Relaxed surfaces of Hg5TeS4 (P3m1)

Miller indices refer to the conventional cell with roughly a = 4.3 Å, c = 35.6 Å. A slab's termination, or an adsorbate's site, needn't be the most stable one. Unless it was free, the lattice is the bulk crystal's, which may come from another functional.

A (11-21) slab (50 Hg, 40 S and 10 Te atoms), relaxed in r2SCAN+rVV10 with the first 37 atoms held:
100
Lattice="7.3597 0 0 3.6798 34.9845 0 0 0 24.6909" pbc="T T F"
Hg 7.36 6.425 10.387
S 7.36 8.992 10.543
Hg 2.453 9.758 10.589
S 2.453 12.33 10.746
Hg 7.36 13.089 10.792
S 7.36 15.666 10.949
Hg 2.453 16.421 10.995
S 2.453 19.001 11.152
Hg 7.36 19.778 11.199
Te 7.36 22.61 11.371
Hg 9.813 23.891 11.449
S 9.813 26.401 11.602
Hg 7.36 27.223 11.652
Te 7.36 30.022 11.822
Hg 9.813 31.302 11.9
S 9.813 33.808 12.053
Hg 7.36 34.607 12.101
S 3.68 2.173 12.256
Hg 6.133 2.961 12.304
S 6.133 5.52 12.46
Hg 3.68 6.296 12.507
S 3.68 8.862 12.663
Hg 6.133 9.629 12.71
S 6.133 12.201 12.866
Hg 3.68 12.96 12.913
S 3.68 15.537 13.069
Hg 6.133 16.292 13.115
S 6.133 18.872 13.272
Hg 3.68 19.649 13.32
Te 3.68 22.481 13.492
Hg 6.133 23.762 13.57
S 6.133 26.272 13.723
Hg 3.68 27.094 13.773
Te 3.68 29.893 13.943
Hg 6.133 31.173 14.021
S 6.133 33.679 14.173
Hg 3.68 34.478 14.222
Te 7.35 22.889 6.424
Hg 8.791 24.975 6.985
Te 7.05 30.481 6.959
S 9.76 27.102 7.385
S 9.945 33.914 7.745
S 3.554 2.38 7.995
Hg 9.372 31.479 7.974
Hg 7.394 28.038 8.083
S 6.26 5.744 8.197
Hg 4.214 0.051 8.413
S 3.497 9.027 8.393
S 6.31 12.38 8.6
Hg 5.685 3.393 8.698
S 3.525 15.759 8.8
Hg 6.217 23.344 8.843
Hg 4.113 6.667 8.914
Te 3.44 23.006 8.938
Hg 5.589 10.06 9.029
S 6.131 19.254 9.069
Hg 4.237 13.469 9.228
Hg 5.563 16.936 9.46
S 6.232 26.35 9.5
Hg 3.812 27.032 9.462
Hg 6.154 31.24 9.535
Hg 3.984 20.465 9.644
Te 3.635 30.055 9.645
S 6.209 33.81 9.943
Hg 3.75 34.48 9.91
S 7.314 2.153 10.188
Hg 2.378 2.928 10.169
S 2.428 5.559 10.412
Hg 2.11 2.889 14.156
Hg 7.698 6.275 14.324
S 7.145 2.041 14.447
Hg 2.145 9.526 14.53
S 2.628 5.384 14.638
Hg 7.718 12.418 14.711
S 7.168 8.76 14.86
S 2.72 12.081 15.113
Hg 7.158 20.317 15.069
S 7.339 15.318 15.194
Hg 2.476 15.921 15.238
S 2.092 18.744 15.194
Hg 9.352 23.814 15.209
Hg 7.749 27.455 15.454
Hg 9.258 31.033 15.723
S 9.832 26.162 15.805
Hg 8.025 34.741 15.895
Hg 5.121 3.3 16.176
Te 7.043 22.732 16.176
S 9.938 33.372 16.262
S 3.271 1.849 16.366
Hg 4.716 6.771 16.468
Te 6.972 29.825 16.496
S 6.471 5.215 16.555
Hg 6.566 17.06 16.596
Hg 3.93 19.007 16.62
S 3.272 8.599 16.844
Hg 4.944 10.246 16.782
Hg 4.928 13.821 17.047
S 6.457 12.018 17.064
S 3.711 15.774 17.365
S 6.017 19.075 17.685

A (10-10) slab (30 Hg, 24 S and 6 Te atoms), relaxed in r2SCAN+rVV10 with the first 20 atoms held:
60
Lattice="4.2491 0 0 0 34.92 0 0 0 22.8463" pbc="T T F"
Hg 2.125 0.01 10.81
S 2.125 2.565 10.81
Hg 2.125 6.695 10.81
S 2.125 9.267 10.81
Hg 2.125 13.372 10.81
S 2.125 15.954 10.81
Hg 2.125 20.073 10.81
Te 2.125 22.911 10.81
Hg 2.125 27.532 10.81
Te 2.125 30.336 10.81
Hg 0 3.354 12.036
S 0 5.918 12.036
Hg 0 10.034 12.036
S 0 12.612 12.036
Hg 0 16.71 12.036
S 0 19.295 12.036
Hg 0 24.194 12.036
S 0 26.708 12.036
Hg 0 31.618 12.036
S 0 34.129 12.036
Te 0 23.171 6.5
Te 0 30.272 6.492
S 0 2.433 7.107
S 0 9.349 7.087
S 0 16.194 7.117
Hg 0 20.728 7.653
Hg 0 27.846 7.706
Hg 0 7.04 7.834
Hg 0 13.88 7.838
Hg 0 0.125 7.899
Hg 2.125 31.038 8.125
Hg 2.125 23.847 8.19
Hg 2.125 3.131 8.264
Hg 2.125 9.956 8.307
Hg 2.125 16.8 8.342
S 2.125 19.458 8.331
S 2.125 5.788 8.394
S 2.125 12.609 8.361
S 2.125 26.584 8.416
S 2.125 33.786 8.474
S 0 2.553 14.463
Hg 0 6.605 14.533
S 0 9.25 14.473
Hg 0 13.321 14.527
S 0 15.97 14.489
Hg 0 20.117 14.491
Hg 0 27.502 14.495
Hg 0 34.82 14.529
Te 0 23.039 14.677
Te 0 30.438 14.654
Hg 2.125 3.771 15.044
Hg 2.125 10.478 15.042
Hg 2.125 17.216 15.022
Hg 2.125 24.669 15.268
Hg 2.125 32.047 15.295
S 2.125 19.534 15.736
S 2.125 6.079 15.792
S 2.125 12.788 15.783
S 2.125 27.024 15.784
S 2.125 34.402 15.828

A (11-22) slab (50 Hg, 40 S and 10 Te atoms), relaxed in r2SCAN+rVV10 with the first 36 atoms held:
100
Lattice="7.3597 0 0 0 35.1775 0 0 0 24.5518" pbc="T T F"
S 0 15.324 10.508
Hg 2.453 16.074 10.599
S 6.133 33.623 10.594
Hg 3.68 34.417 10.691
S 2.453 18.64 10.911
S 3.68 1.776 10.999
Hg 0 19.413 11.005
Hg 6.133 2.56 11.095
Te 0 22.23 11.348
S 6.133 5.105 11.404
Hg 3.68 5.876 11.498
Hg 2.453 23.503 11.503
S 3.68 8.429 11.809
S 2.453 25.999 11.807
Hg 6.133 9.191 11.902
Hg 0 26.817 11.906
S 6.133 11.749 12.213
Te 0 29.601 12.245
Hg 3.68 12.504 12.305
Hg 2.453 30.873 12.4
S 3.68 15.067 12.617
Hg 6.133 15.817 12.708
S 2.453 33.366 12.703
Hg 0 34.161 12.8
S 6.133 18.384 13.02
S 0 1.52 13.108
Hg 3.68 19.157 13.114
Hg 2.453 2.303 13.204
S 2.453 4.848 13.514
Te 3.68 21.973 13.457
Hg 0 5.62 13.607
Hg 6.133 23.247 13.612
S 0 8.172 13.918
S 6.133 25.743 13.916
Hg 2.453 8.934 14.011
Hg 3.68 26.561 14.015
Te 7.356 22.797 6.383
Hg 1.395 24.855 7.119
S 5.735 4.942 7.438
Hg 4.51 6.9 7.547
S 3.611 9.087 7.545
Te 7.052 30.358 7.543
S 2.344 26.958 7.693
S 6.277 12.313 7.958
Hg 5.835 9.937 8.402
S 3.534 15.496 8.385
Hg 7.305 27.849 8.486
S 2.619 33.595 8.526
Hg 2.022 31.157 8.694
Hg 4.121 13.126 8.788
Hg 6.23 22.985 8.836
S 7.256 1.954 8.894
S 6.127 18.998 8.851
Te 3.441 22.754 8.942
Hg 0.006 5.779 8.987
Hg 5.555 16.648 9.094
Hg 0.67 34.862 9.098
S 2.441 5.453 9.314
Hg 3.983 20.164 9.496
Hg 2.008 3.056 9.557
Hg 3.83 26.578 9.633
S 7.31 8.462 9.731
S 6.245 25.992 9.733
Hg 2.361 9.188 9.753
Hg 6.025 31.156 10.086
S 2.468 11.853 10.186
Hg 0.089 12.78 10.156
Te 3.703 29.653 10.212
Hg 0.43 11.769 13.999
S 2.785 11.525 14.483
Te 3.516 29.355 14.575
S 6.121 32.737 14.639
S 7.353 14.674 14.695
Hg 6.227 29.961 14.727
Hg 2.457 15.169 14.85
S 2.074 18.101 14.896
Hg 3.711 33.419 14.945
S 3.988 1.071 14.956
Hg 7.204 19.65 14.961
Hg 4.231 5.565 15.102
Hg 6.276 2.35 15.318
Hg 2.007 23.142 15.29
Hg 0.406 26.657 15.733
S 6.386 4.737 15.84
Hg 5.417 9.193 15.811
S 3.522 7.793 16.032
S 2.542 25.452 16.021
Te 7.025 22.052 16.132
Hg 6.477 16.282 16.206
S 6.64 11.17 16.343
Hg 3.906 18.309 16.332
Hg 0.119 33.843 16.322
Hg 2.135 1.203 16.371
Hg 5.012 12.882 16.381
Hg 1.861 30.44 16.542
S 3.901 14.902 16.821
S 2.377 32.831 16.977
Te 7.064 28.905 17.168
S 0.017 0.964 17.332
S 6.002 18.292 17.376
